Relaxed structures: CoSb on amorphous HfO2

The learned potential PET-MAD made the oxide and the electrode by melting and quenching. DFT then relaxed the atoms toward forces of 0.1 eV/Å.

A periodic stack of oxide and electrode (Co30Hf42O84Sb30), relaxed in r2SCAN:
186
Lattice="10.5 0 0 0 10.5 0 0 0 27.5194" pbc="T T T"
Hf 3.763 5.54 0.071
O 8.727 2.894 0.168
Hf 5.263 10.465 0.33
O 1.082 2.002 0.849
O 6.831 9.025 0.81
Hf 6.78 6.886 0.963
O 10.491 7.558 1.116
O 5.409 5.506 1.469
O 8.862 0.58 1.604
O 3.247 4.112 1.573
O 0.447 4.484 1.564
O 3.011 6.692 1.615
O 4.436 9.298 1.741
O 1.706 9.726 1.675
Hf 10.196 9.463 1.951
O 5.868 0.951 2.094
O 8.358 6.223 2.222
Hf 1.789 3.048 2.46
Hf 10.314 6.077 2.537
Hf 2.923 8.505 2.717
O 6.345 7.503 2.887
Hf 6.676 9.494 2.899
Hf 4.146 5.289 3.022
O 8.669 8.662 3.05
O 2.8 1.543 3.408
Hf 8.948 1.711 3.374
O 1.003 7.492 3.51
O 10.372 0.096 3.664
Hf 4.787 1.552 3.676
O 0.206 2.796 3.712
O 5.09 3.61 3.73
O 2.379 4.528 3.988
O 7.841 3.208 4.144
O 3.957 7.063 4.069
O 7.682 0.41 4.184
Hf 7.915 6.969 4.237
O 5.074 10.097 4.194
O 9.496 5.496 4.365
O 2.304 9.464 4.551
Hf 1.285 0.835 5.003
O 6.332 5.902 5.114
O 7.088 8.699 5.069
O 9.688 1.592 5.54
Hf 6.255 3.783 5.506
O 9.54 7.919 5.496
Hf 1.1 8.047 5.451
O 5.557 1.765 5.61
Hf 9.471 3.748 5.564
Hf 8.962 9.931 5.568
O 2.286 2.272 5.98
Hf 2.369 4.234 5.954
Hf 4.496 6.821 5.955
Hf 5.944 10.088 6.042
O 2.444 6.705 6.247
O 4.371 4.728 6.334
O 0.499 9.894 6.261
O 7.855 3.965 6.646
O 0.531 4.417 6.568
O 4.886 8.583 6.781
O 7.675 10.35 6.979
Sb 6.116 6.189 9.522
Sb 8.706 8.844 9.485
Sb 4.104 8.299 10.061
Sb 0.878 6.716 10.155
Sb 6.621 0.15 10.487
Sb 8.755 4.475 10.559
Co 6.658 8.164 11.002
Co 9.029 7.054 11.118
Co 4.687 6.389 11.608
Co 7.176 5.936 11.841
Co 8.806 9.727 11.84
Sb 0.963 10.017 11.956
Co 0.164 5.252 12.058
Co 2.261 7.754 12.054
Sb 2.711 5.132 12.443
Sb 0.367 2.817 12.56
Co 10.459 7.812 12.59
Co 6.112 10.049 12.918
Sb 4.244 1.183 12.994
Co 8.481 3.733 13.036
Sb 7.964 1.3 13.092
Sb 5.94 4.383 13.111
Sb 4.351 8.208 13.165
Sb 7.78 8.02 13.33
Co 1.834 1.205 13.9
Co 1.269 6.547 13.949
Co 3.931 3.358 13.952
Co 1.566 8.915 14.194
Sb 9.577 5.476 14.382
Co 9.834 8.005 14.93
Co 7.955 9.988 14.92
Co 10.109 2.735 15.014
Co 5.742 0.661 15.07
Co 5.687 8.812 15.08
Sb 10.381 0.107 15.188
Co 7.668 2.098 15.491
Sb 2.05 3.364 15.535
Sb 6.253 6.292 15.511
Sb 3.251 10.304 15.582
Co 4.1 5.079 15.972
Sb 5.352 2.925 16.121
Sb 2.352 6.934 16.063
Co 0.505 5.1 16.383
Co 8.575 6.394 16.591
Co 1.58 1.274 16.829
Co 7.087 8.427 16.804
Co 1.355 9.064 16.795
Sb 8.676 3.888 16.903
Co 4.669 7.439 17.03
Co 9.307 9.089 17.025
Co 9.506 1.489 17.175
Co 5.062 9.858 17.194
Sb 7.351 0.306 17.395
Sb 0.036 7.046 18.062
Sb 3.761 1.445 18.197
Sb 0.661 3.173 18.298
Sb 4.358 5.382 18.439
Sb 6.967 6.782 18.586
Sb 0.347 10.424 18.643
Sb 3.387 8.768 18.723
O 5.834 1.583 20.337
O 8.382 10.252 20.765
O 5.711 8.945 21.129
Hf 4.285 2.39 21.236
O 0.121 5.079 21.177
O 3.022 4.115 21.304
O 7.673 6.569 21.276
O 4.928 6.404 21.386
Hf 6.597 0.144 21.467
Hf 1.123 3.407 21.526
O 2.453 1.659 21.715
Hf 10.069 10.405 21.701
O 10.232 1.918 21.889
O 1.486 9.685 22.065
O 5.357 3.756 22.332
Hf 9.223 5.929 22.26
Hf 6.253 7.517 22.36
O 9.855 8.224 22.396
O 4.704 0.79 22.636
Hf 3.99 5.368 22.704
O 7.274 1.422 22.979
O 8.665 4.031 22.961
Hf 2.875 0.26 23.178
O 2.224 6.196 23.16
Hf 1.271 7.968 23.188
O 6.994 9.377 23.433
Hf 6.87 3.297 23.493
O 1.009 3.433 23.522
O 9.678 0.179 23.652
O 3.069 8.851 23.839
O 7.945 6.894 23.881
Hf 9.823 2.273 24.024
O 10.414 6.186 23.997
O 4.952 6.896 23.965
O 3.432 4.191 24.392
Hf 8.894 8.739 24.361
Hf 6.592 0.464 24.799
Hf 1.464 5.015 24.83
O 0.49 8.66 24.834
O 5.522 2.295 24.892
O 2.526 1.118 24.967
O 7.038 4.567 25.031
O 8.059 2.165 25.178
O 9.934 3.972 25.345
Hf 8.763 5.767 25.482
Hf 4.079 8.018 25.477
Hf 3.724 2.713 25.749
O 8.124 10.052 25.712
O 5.181 9.759 25.794
O 0.063 1.599 26.042
O 2.6 6.542 26.01
O 9.101 7.654 26.115
O 2.103 3.826 26.507
O 0.25 5.737 26.609
O 2.426 9.043 26.617
Hf 6.923 3.454 26.689
Hf 0.656 7.773 26.744
O 4.932 3.884 26.941
Hf 1.728 0.412 27.012
O 6.694 1.255 27.028
O 5.085 7.024 26.973
Hf 8.844 0.869 27.085
O 7.686 5.399 27.232
O 3.638 1.174 27.338
Hf 0.138 3.568 27.267
O 10.373 9.866 27.371

A periodic stack of oxide and electrode (Co30Hf42O84Sb30), relaxed in r2SCAN:
186
Lattice="10.5 0 0 0 10.5 0 0 0 27.013" pbc="T T T"
O 0.735 1.562 0.027
Hf 5.536 3.681 0.014
O 6.67 9.336 0.211
O 4.638 1.79 0.405
O 9.268 8.652 0.386
Hf 7.635 0.608 0.478
O 7.211 2.526 0.843
O 1.053 6.343 0.894
Hf 2.501 8.058 0.857
O 3.842 9.65 0.976
O 3.866 4.031 1.374
O 9.299 0.498 1.704
O 2.349 1.54 1.758
O 9.517 3.795 1.819
O 4.125 7.209 1.84
O 6.868 7.367 1.838
O 6.138 4.587 1.941
Hf 5.484 8.933 1.865
Hf 0.306 1.987 1.952
O 1.37 9.026 2.122
O 6.586 0.135 2.289
Hf 4.11 2.169 2.349
Hf 9.935 9.028 2.364
Hf 0.233 5.409 2.527
O 9.39 7.003 2.634
Hf 7.603 3.461 2.692
Hf 4.253 5.403 2.767
O 1.043 3.536 3.132
O 2.276 5.827 3.332
O 3.8 0.669 3.727
O 0.484 0.8 3.675
O 6.044 2.259 3.708
Hf 7.514 7.148 3.736
O 8.422 9.131 3.828
O 8.152 5.053 3.947
O 8.64 2.13 4.011
O 3.742 3.527 3.951
O 5.874 8.608 3.964
Hf 7.355 0.509 4.184
O 5.592 5.896 4.295
O 0.482 8.632 4.341
Hf 2.116 10.377 4.628
O 0.278 5.639 4.66
O 3.092 8.516 4.803
Hf 1.902 3.998 4.875
Hf 1.722 7.038 5.216
Hf 10.191 1.62 5.428
Hf 4.495 1.856 5.409
O 2.039 2.066 5.382
O 5.987 0.356 5.62
O 8.517 7.176 5.585
Hf 4.848 9.035 5.664
O 8.735 0.244 5.766
Hf 8.922 5.144 5.768
O 2.921 5.524 5.907
Hf 9.718 8.856 5.867
O 10.249 3.562 5.978
O 3.576 0.116 6.192
Hf 5.241 5.416 6.192
O 0.719 10.426 6.173
O 4.754 3.447 6.499
O 7.156 4.985 6.595
O 5.135 7.407 6.701
O 0.545 7.561 6.689
Co 0.509 0.194 8.007
Sb 2.636 9.599 8.787
Sb 2.229 1.894 9.154
Sb 9.743 1.911 9.389
Sb 9.197 9.506 9.353
Sb 6.168 0.798 9.778
Co 0.808 10.493 10.392
Sb 0.974 7.831 10.51
Co 3.477 0.276 10.878
Co 8.268 0.713 11.064
Sb 4.847 8.639 11.064
Sb 4.56 2.534 11.53
Sb 8.951 6.226 11.474
Co 5.769 0.152 12.214
Sb 1.268 4.222 12.31
Co 2.327 8.986 12.293
Sb 1.536 1.036 12.381
Sb 7.877 2.785 12.496
Co 0.741 6.658 12.753
Sb 3.284 6.655 12.933
Sb 7.949 9.794 13.15
Co 3.8 0.382 13.383
Co 9.533 4.609 13.377
Sb 6.525 6.238 13.535
Co 2.95 2.754 13.572
Co 8.883 7.49 13.574
Co 4.87 8.546 13.601
Co 5.579 2.083 13.764
Sb 0.394 9.039 13.963
Co 2.302 5.144 14.687
Co 5.763 10.397 14.719
Co 1.686 0.912 14.828
Sb 10.495 2.769 14.896
Co 6.973 8.271 14.928
Co 9.53 0.366 15.133
Sb 4.614 3.941 15.099
Sb 10.465 6.147 15.149
Sb 7.448 1.816 15.383
Co 3.886 6.978 15.425
Sb 3.281 9.38 15.408
Co 3.969 1.401 15.494
Co 8.105 6.187 15.484
Co 2.214 3.091 16.003
Co 9.305 8.447 15.958
Co 5.798 5.94 16.121
Co 1.013 9.614 16.359
Co 7.488 10.057 16.402
Co 1.8 6.88 16.596
Co 5.345 8.714 16.587
Co 3.458 5.082 16.923
Sb 7.924 4.264 16.968
Sb 5.428 0.542 17.523
Sb 2.103 1.129 17.526
Co 4.117 2.711 17.546
Sb 7.444 7.611 17.49
Sb 9.531 0.2 17.672
Sb 1.21 4.609 17.747
Sb 3.872 7.323 18.051
Sb 0.233 7.996 18.155
Sb 5.413 4.603 18.463
O 7.138 0.233 20.443
O 1.994 3.123 20.424
O 8.957 3.312 20.479
Hf 3.825 2.431 20.668
O 5.833 2.967 20.903
O 4.929 8.418 20.895
O 0.484 0.854 21.025
O 3.989 0.586 21.065
O 5.176 5.465 21.218
Hf 7.613 1.969 21.25
O 2.345 6.652 21.257
O 7.668 6.898 21.297
Hf 0.326 2.804 21.388
O 0.017 5.149 21.444
Hf 8.556 5.183 21.482
Hf 5.634 10.107 21.54
Hf 4.119 6.984 21.922
O 9.893 8.213 21.896
Hf 0.794 6.768 22.418
Hf 0.132 10.073 22.454
O 3.814 3.003 22.641
Hf 5.495 4.202 22.639
O 9.097 1.624 22.666
O 7.569 3.882 22.713
O 1.76 8.818 22.741
O 6.437 1.255 22.823
Hf 8.096 7.91 22.98
O 6.345 9.057 23.2
O 1.008 2.916 23.278
O 3.896 5.344 23.429
O 8.987 6.051 23.394
O 8.96 9.717 23.609
O 6.307 5.911 23.866
O 4.105 7.867 23.884
O 1.467 5.666 23.952
Hf 2.617 3.849 24.2
Hf 7.69 1.752 24.325
O 0.729 0.119 24.387
Hf 2.389 8.804 24.651
Hf 7.907 4.882 24.815
O 0.386 7.831 24.792
O 9.085 3.246 24.916
O 6.47 3.287 25.02
Hf 4.678 6.214 25.139
Hf 5.739 9.365 25.142
Hf 0.31 2.153 25.167
O 7.921 8.212 25.16
O 2.533 2.055 25.263
O 3.867 10.117 25.268
Hf 9.78 9.388 25.488
O 6.596 0.618 25.579
O 9.049 0.832 25.838
O 1.03 4.056 25.778
O 4.063 4.396 25.76
Hf 0.674 5.991 25.879
O 2.708 7.099 25.974
O 9.123 5.955 26.185
O 5.522 7.658 26.217
O 6.601 5.436 26.423
O 1.639 9.484 26.515
Hf 2.793 0.806 26.798
Hf 7.583 7.284 26.927

A periodic stack of oxide and electrode (Co30Hf42O84Sb30), relaxed in r2SCAN:
186
Lattice="10.5 0 0 0 10.5 0 0 0 27.1166" pbc="T T T"
O 4.41 8.156 0.07
Hf 7.792 6.075 0.153
O 8.723 10.053 0.208
Hf 3.116 6.444 0.398
Hf 2.741 9.57 0.438
O 0.941 0.025 0.473
O 6.216 0.347 0.628
Hf 1.146 3.799 0.759
Hf 6.215 8.94 1.211
O 8.074 1.891 1.483
O 9.521 5.656 1.536
O 7.026 4.792 1.574
O 1.689 5.586 1.724
Hf 9.922 0.508 1.798
O 4.766 2.226 1.804
O 10.254 2.843 1.763
O 7.337 7.314 1.767
O 2.282 8.082 1.946
O 4.287 5.816 2.049
O 3.539 10.238 2.231
O 2.47 3.279 2.329
Hf 0.278 7.067 2.415
O 9.966 8.973 2.441
Hf 8.605 3.857 2.513
Hf 6.383 1.239 2.555
O 5.172 8.232 2.787
O 7.248 9.906 2.773
O 1.218 0.783 2.936
Hf 6.069 6.333 2.99
Hf 3.212 1.552 3.165
Hf 2.965 4.92 3.506
Hf 3.336 8.362 3.583
O 7.421 2.493 3.82
O 9.361 0.592 3.862
O 1.801 6.793 3.983
O 9.591 4.49 4.132
O 6.959 4.914 4.118
O 5.006 0.768 4.155
O 9.767 7.163 4.183
Hf 8.56 9.04 4.17
O 4.299 3.559 4.445
O 4.348 6.476 4.516
O 7.301 7.469 4.471
Hf 0.757 0.391 4.835
O 2.127 9.28 4.884
O 2.397 1.597 5.02
O 1.781 4.266 5.015
Hf 8.369 5.893 5.318
Hf 8.273 1.71 5.464
O 10.168 9.235 5.609
O 7.452 10.336 5.563
Hf 6.053 3.972 5.749
Hf 0.924 7.535 5.721
O 10.257 1.903 5.881
Hf 5.38 0.252 6.036
Hf 0.098 3.963 6.074
O 8.347 3.829 6.195
O 4.936 8.764 6.202
O 6.449 2.08 6.359
Hf 3.075 3.041 6.377
O 10.18 5.988 6.435
O 6.563 5.867 6.474
Hf 4.571 6.814 6.469
O 2.601 7.055 6.683
O 4.405 4.555 6.823
O 4.039 1.37 7.029
O 1.455 3.412 7.415
Sb 9.132 0.94 9.037
Sb 2.89 10.218 9.166
Sb 0.115 8.65 9.27
Sb 7.784 3.428 9.72
Sb 7.511 6.617 10.001
Co 0.811 0.518 10.091
Sb 6.724 9.91 10.381
Sb 1.695 2.866 10.45
Sb 4.767 5.89 10.662
Sb 4.952 2.07 10.872
Co 9.767 2.426 11.119
Sb 1.635 6.351 11.118
Co 9.661 7.288 11.12
Co 9.199 9.976 11.077
Co 7.334 1.596 11.547
Co 2.877 0.766 11.556
Co 6.389 4.184 11.627
Co 1.129 8.821 11.704
Sb 3.703 8.905 11.659
Sb 9.692 4.822 11.837
Co 5.996 7.923 11.793
Co 7.625 6.079 12.524
Sb 0.355 0.609 12.565
Co 5.45 10.479 12.841
Sb 8.283 8.476 12.892
Co 1.663 2.652 13.026
Co 8.174 3.254 13.035
Co 5.257 5.965 13.131
Co 5.658 2.592 13.239
Co 0.051 7.12 13.255
Co 2.694 7.2 13.318
Co 1.062 5.078 13.5
Sb 3.422 4.485 13.595
Sb 3.633 1.28 13.997
Sb 7.448 1.086 14.233
Sb 4.959 8.224 14.295
Co 9.144 5.426 14.461
Co 9.601 10.093 14.512
Sb 10.164 3.149 14.629
Sb 6.647 4.476 14.626
Sb 1.303 8.858 14.582
Co 7.129 6.877 14.842
Co 1.248 0.938 15.041
Co 7.327 9.228 15.064
Co 9.418 7.746 15.259
Co 2.035 3.479 15.417
Sb 0.904 5.956 15.833
Co 5.031 10.296 15.788
Co 5.816 2.363 15.862
Co 9.461 1.361 16.143
Co 3.388 1.662 16.4
Co 7.197 0.44 16.794
Sb 4.098 4.011 16.803
Sb 8.407 6.107 16.855
Sb 2.726 9.832 16.974
Sb 9.292 9.534 17.07
Sb 6.214 8.561 17.256
Sb 1.079 2.075 17.378
Sb 7.85 2.777 17.414
Sb 5.178 1.121 18.108
O 4.325 3.831 20.797
O 1.192 6.106 20.936
O 4.202 7.388 20.962
O 0.997 9.583 21.1
O 1.439 2.471 21.209
O 6.733 5.734 21.295
O 6.794 2.152 21.407
O 9.583 4.158 21.428
Hf 1.04 4.31 21.813
Hf 4.601 5.579 21.758
Hf 0.676 7.748 21.83
O 9.181 7.784 21.798
Hf 4.895 2.325 21.936
Hf 7.75 4.049 21.965
Hf 0.877 0.786 22.054
O 6.457 9.321 22.056
O 3.745 0.452 22.187
Hf 7.358 7.472 22.336
Hf 4.369 8.86 22.278
O 9.446 0.768 22.453
O 2.927 4.96 22.887
Hf 7.518 0.822 22.994
O 2.414 8.357 23.017
O 5.636 4.061 23.057
O 5.258 7.003 23.226
O 8.096 5.346 23.574
O 5.566 1.347 23.675
O 7.894 2.755 23.7
O 0.678 4.104 23.817
O 0.35 6.865 23.795
O 1.691 1.123 23.898
O 7.4 7.968 24.257
O 4.666 9.293 24.343
Hf 3.75 0.67 24.444
O 3.718 2.844 24.833
Hf 6.74 4.079 24.825
Hf 2.525 4.495 24.825
Hf 9.825 5.356 24.832
O 7.711 0.116 24.904
Hf 1.636 8.038 24.867
O 10.466 9.434 24.959
Hf 5.441 7.594 25.177
O 3.265 6.515 25.298
O 2.395 9.822 25.486
Hf 8.651 8.878 25.619
Hf 0.728 0.841 25.709
O 6.105 5.728 25.891
O 8.421 4.457 26.059
O 9.284 6.957 26.088
O 9.609 1.806 26.169
O 0.892 4.985 26.16
O 6.176 2.722 26.257
O 3.953 0.706 26.559
Hf 7.716 1.304 26.605
O 6.915 8.088 26.611
O 1.869 2.369 26.666
O 3.33 4.474 26.922
O 1.662 7.777 26.872
Hf 4.234 2.604 26.971

A periodic stack of oxide and electrode (Co30Hf42O84Sb30), relaxed in r2SCAN:
186
Lattice="10.5 0 0 0 10.5 0 0 0 26.7231" pbc="T T T"
O 9.543 0.242 0.034
O 9.035 8.218 0.043
Hf 5.519 4.415 0.17
Hf 3.127 7.116 0.249
O 4.733 0.441 0.317
Hf 3.138 1.952 0.483
Hf 7.318 7.124 0.661
O 1.203 1.331 0.753
O 9.032 5.891 1.025
O 7.191 10.214 1.041
O 8.917 2.791 1.138
O 1.35 6.464 1.282
O 3.101 8.884 1.422
O 3.904 5.624 1.476
Hf 7.118 1.765 1.645
O 5.242 2.863 1.649
O 5.516 7.737 1.6
O 6.672 5.332 1.773
O 0.649 9.436 1.768
O 2.733 3.398 1.939
Hf 5.025 9.732 1.867
Hf 9.155 9.528 1.979
Hf 8.758 4.469 2.365
O 3.295 0.924 2.503
O 7.967 7.952 2.484
Hf 1.97 5.18 2.654
O 0.201 3.935 2.818
O 8.658 0.669 2.925
O 5.865 0.776 3.059
Hf 5.189 6.034 3.062
Hf 2.103 9.886 3.143
O 7.453 3.084 3.192
Hf 4.176 2.688 3.385
O 4.24 9.424 3.793
O 3.307 6.277 3.927
O 0.975 0.799 4.129
O 5.373 4.324 4.087
O 8.508 5.596 4.067
O 9.684 8.932 4.105
O 0.808 5.943 4.276
Hf 0.674 2.73 4.388
O 2.578 3.696 4.428
Hf 7.84 7.689 4.449
O 5.828 7.237 4.566
O 9.297 2.483 4.931
O 2.006 8.698 4.895
O 7.305 9.548 4.932
Hf 8.94 0.427 4.981
Hf 5.623 0.183 5.098
Hf 6.946 3.205 5.138
O 4.918 2.078 5.196
Hf 3.963 8.008 5.376
Hf 2.108 5.409 5.706
O 7.235 1.322 5.808
Hf 9.552 5.296 5.834
Hf 0.208 8.362 5.863
O 0.634 3.935 6.094
O 8.925 7.256 6.071
O 7.868 4.389 6.399
O 4.709 9.493 6.398
O 9.998 10.085 6.454
O 3.451 6.569 6.6
O 0.662 6.452 6.714
Sb 1.263 8.501 8.894
Sb 1.504 1.01 9.082
Sb 6.407 8.42 9.115
Sb 3.611 6.834 9.577
Sb 0.313 4.285 9.699
Sb 4.263 0.225 9.998
Sb 8.962 0.883 10.073
Sb 6.367 2.482 10.087
Sb 7.717 5.428 10.255
Co 1.256 6.424 10.502
Co 6.616 10.379 10.57
Co 8.779 3.252 10.731
Co 0.53 10.023 10.948
Sb 9.825 7.875 11.122
Co 4.733 8.59 11.175
Co 7.354 7.763 11.307
Co 9.789 5.459 11.813
Sb 1.828 1.443 11.994
Co 8.596 9.866 11.984
Sb 5.605 6.238 12.098
Co 3.248 6.532 12.091
Co 6.668 3.818 12.16
Sb 2.447 8.889 12.339
Sb 1.733 4.648 12.417
Co 4.082 0.396 12.526
Co 9.861 1.167 12.584
Sb 6.281 9.522 12.931
Co 0.937 6.991 13.05
Co 7.448 1.45 13.22
Sb 9.197 3.507 13.191
Co 7.65 5.658 13.386
Co 0.003 9.416 13.365
Sb 4.943 2.567 13.456
Co 0.987 2.776 13.902
Co 5.013 5.002 14.05
Sb 9.167 7.354 14.133
Co 8.322 9.865 14.343
Co 7.205 3.552 14.518
Sb 3.027 6.408 14.698
Co 5.653 0.535 14.784
Co 1.795 8.551 14.824
Co 3.067 3.833 14.86
Sb 3.249 0.08 15.004
Sb 10.162 0.932 15.233
Co 7.691 1.372 15.606
Co 8.9 5.128 15.561
Co 0.599 6.584 15.56
Sb 0.699 4.188 15.933
Sb 6.423 5.729 15.872
Co 10.035 8.878 15.948
Co 5.472 3.052 15.981
Co 1.894 2.058 16.094
Sb 7.546 9.435 16.649
Co 1.382 10.243 16.565
Sb 7.896 3.313 17.067
Sb 5.451 0.968 17.296
Sb 3.538 3.681 17.342
Sb 9.395 6.816 17.42
Sb 1.711 7.959 17.396
Sb 2.366 1.065 18.363
O 9.116 1.352 19.381
O 0.093 8.696 19.678
Hf 10.363 0.061 20.159
O 5.634 2.004 20.493
Hf 7.577 1.882 20.634
O 7.854 3.774 20.642
O 1.64 5.802 20.627
O 3.718 7.969 20.747
Hf 0.001 7.051 20.852
O 5.692 5.673 20.97
O 3.29 3.962 21.115
O 8.407 7.325 21.076
O 6.194 9.629 21.095
Hf 3.809 6.065 21.202
O 3.275 0.656 21.417
O 8.823 10.318 21.435
Hf 1.302 4.045 21.727
Hf 7.555 5.465 21.672
O 9.84 5.292 21.825
Hf 4.337 9.481 21.815
O 0.703 0.611 21.934
Hf 4.345 2.406 21.918
Hf 7.501 8.774 22.26
O 0.681 7.893 22.402
O 7.655 1.725 22.655
O 10.346 2.938 22.694
Hf 9.553 0.973 23.144
O 6.96 6.908 23.126
O 2.511 2.727 23.171
O 3.713 6.456 23.19
Hf 2.223 0.648 23.387
O 5.274 3.405 23.414
O 1.484 5.082 23.361
O 2.777 9.175 23.356
O 4.386 0.827 23.514
O 7.814 4.41 23.509
O 5.537 8.911 23.476
Hf 9.748 4.591 23.874
Hf 1.807 7.337 23.901
O 8.568 9.672 23.855
Hf 6.893 2.647 24.341
O 10.146 6.562 24.43
Hf 5.536 6.998 24.549
O 0.483 0.491 24.593
O 9.013 2.242 24.81
Hf 2.925 4.207 24.752
O 6.568 0.67 25.074
Hf 4.741 10.133 25.077
O 4.03 8.17 25.516
O 2.777 0.363 25.552
O 4.362 5.572 25.592
O 1.99 5.921 25.609
Hf 7.959 9.86 25.738
O 1.307 8.193 25.815
O 6.548 8.429 25.82
O 1.73 3.082 25.859
O 4.208 3.109 25.945
O 10.09 4.454 25.894
O 6.727 5.877 25.913
Hf 10.258 2.458 26.408
O 6.848 3.034 26.369
Hf 10.464 6.471 26.393
Hf 1.028 10.095 26.44

A periodic stack of oxide and electrode (Co30Hf42O84Sb30), relaxed in r2SCAN:
186
Lattice="10.5 0 0 0 10.5 0 0 0 27.0245" pbc="T T T"
Hf 6.171 3.963 0.005
Hf 1.343 1.382 0.194
O 8.042 5.217 0.465
Hf 0.081 8.568 0.537
Hf 7.994 1.109 0.641
O 9.872 2.035 0.729
O 6.046 2.068 1.042
O 1.436 10.062 1.11
O 9.199 9.877 1.238
O 0.065 4.633 1.315
O 1.669 7.643 1.515
O 7.055 7.298 1.61
O 2.553 5.28 1.711
O 4.17 9.569 1.721
O 6.868 10.174 1.837
O 5.881 4.667 1.93
O 9.754 7.348 1.983
O 1.526 2.242 2.116
O 8.071 3.153 2.238
Hf 7.718 5.429 2.526
Hf 10.072 3.111 2.636
Hf 0.942 6.027 2.609
Hf 8.2 8.654 2.687
Hf 2.449 9.099 2.723
Hf 5.881 2.9 2.979
O 4.252 1.403 3.051
Hf 5.46 10.289 3.25
O 9.603 5.029 3.563
O 1.664 0.134 3.812
Hf 2.542 2.208 3.792
O 1.363 4.02 4.005
O 7.967 6.85 3.963
O 1.619 7.557 4.049
O 6.637 1.41 4.159
O 9.576 1.945 4.19
O 4.264 3.549 4.182
O 4.043 9.077 4.2
O 9.297 9.462 4.23
O 6.691 9.019 4.306
O 7.09 4.221 4.403
Hf 0.055 0.373 5.088
Hf 8.798 5.709 5.425
O 1.455 1.959 5.604
Hf 7.829 2.426 5.566
O 5.402 6.197 5.745
Hf 4.884 8.08 5.777
Hf 4.872 4.317 5.891
Hf 7.958 9.167 5.938
Hf 1.065 3.938 6.015
O 0.359 5.91 5.971
Hf 1.334 7.697 6.004
O 9.29 3.803 6.188
O 8.625 0.614 6.256
O 0.487 9.397 6.379
O 2.948 4.329 6.497
O 8.662 7.399 6.478
O 6.229 3.045 6.618
O 3.139 7.844 6.667
O 6.189 9.047 6.852
Sb 1.272 3.16 9.208
Sb 8.722 0.808 9.506
Sb 1.391 10.348 9.516
Sb 4.491 1.5 9.555
Sb 2.329 5.973 10.015
Sb 6.141 4.146 10.137
Co 3.603 3.791 10.328
Sb 9.372 7.566 10.332
Co 1.361 8.172 10.705
Co 2.418 1.718 10.901
Co 10.432 1.863 10.984
Sb 9.46 4.267 10.959
Co 4.664 6.024 11.033
Co 7.76 2.46 11.232
Co 10.016 9.85 11.172
Sb 6.707 0.015 11.422
Sb 3.686 8.425 11.439
Co 1.528 3.953 11.695
Co 4.202 0.259 11.822
Co 5.326 2.421 11.873
Co 1.719 10.306 12.122
Sb 6.544 6.97 12.262
Co 8.287 8.709 12.389
Co 8.933 6.178 12.496
Co 2.511 6.463 12.542
Co 0.153 7.901 12.603
Co 8.919 0.682 12.686
Co 6.616 4.505 12.723
Sb 3.953 4.408 12.811
Co 3.086 1.981 13.139
Sb 0.643 2.161 13.316
Sb 0.545 5.518 13.687
Sb 7.566 2.472 13.755
Co 3.015 9.405 13.975
Sb 4.811 0.548 14.178
Sb 0.493 9.655 14.282
Co 5.152 3.01 14.448
Co 9.213 7.572 14.51
Sb 3.882 7.176 14.601
Sb 7.917 9.846 14.623
Co 6.777 7.635 14.656
Sb 8.054 5.328 14.79
Co 5.591 5.404 15.036
Co 9.749 1.147 15.136
Co 1.382 7.478 15.261
Co 0.446 3.621 15.444
Sb 2.939 2.915 15.618
Co 6.624 1.197 15.78
Co 5.061 9.158 15.802
Co 8.495 3.131 16.01
Sb 2.67 9.32 16.587
Sb 1.936 5.453 16.745
Sb 6.067 3.514 16.808
Co 7.491 8.976 16.843
Sb 5.882 7.064 17.035
Sb 9.644 7.517 16.961
Sb 0.897 1.497 17.077
Sb 8.555 0.799 17.486
Sb 9.777 4.512 17.616
Sb 5.653 10.492 17.824
O 7.324 5.333 19.6
O 2.737 2.058 20.288
O 0.452 6.363 20.47
Hf 7.184 7.052 20.518
O 5.241 7.351 20.622
O 8.823 8.305 20.713
O 7.593 1.687 20.81
O 0.023 10.256 20.833
O 9.46 3.856 20.861
O 2.25 8.777 20.856
Hf 1.995 0.348 20.97
Hf 7.511 3.802 20.961
O 5.396 3.12 21.059
O 6.601 9.739 21.103
O 4.079 10.454 21.061
Hf 0.308 8.154 21.185
Hf 0.578 4.687 21.489
Hf 5.762 1.062 21.587
O 2.716 5.004 21.576
Hf 8.496 10.327 21.634
Hf 3.474 3.139 21.748
Hf 4.26 8.584 21.718
O 7.4 5.926 22.099
O 1.282 2.82 22.235
O 1.845 0.268 22.956
O 4.331 1.75 23.027
O 7.586 3.609 22.999
O 9.386 1.203 23.062
O 6.908 0.776 23.236
O 0.411 8.181 23.196
O 0.669 5.569 23.297
O 3.052 7.783 23.335
O 8.454 9.194 23.279
Hf 2.794 5.644 23.535
O 4.861 5.929 23.468
O 5.233 9.008 23.478
Hf 0.549 1.807 23.778
Hf 6.778 5.325 23.914
O 3.085 3.72 23.987
Hf 7.917 2.183 24.41
Hf 1.818 9.256 24.364
O 6.871 7.398 24.519
Hf 6.987 9.577 24.486
Hf 10.124 6.87 24.707
O 9.791 3.01 24.778
O 6.043 3.398 24.876
Hf 4.723 7.501 24.895
Hf 4.309 2.351 25.006
O 8.569 5.508 25.019
O 0.934 0.47 25.359
O 5.514 0.717 25.434
O 3.136 6.223 25.507
O 3.44 9.078 25.618
O 0.896 8.179 25.714
O 8.047 0.422 25.774
O 0.506 5.651 26.012
O 5.84 5.786 26.024
O 9.029 7.939 26.182
O 5.921 8.669 26.325
O 7.882 2.914 26.412
O 1.326 3.24 26.376
O 3.271 1.248 26.537
Hf 9.705 4.118 26.513
O 4.141 3.744 26.646
Hf 7.339 7.015 26.653
Hf 4.539 10.178 26.828
Hf 2.443 4.859 26.852
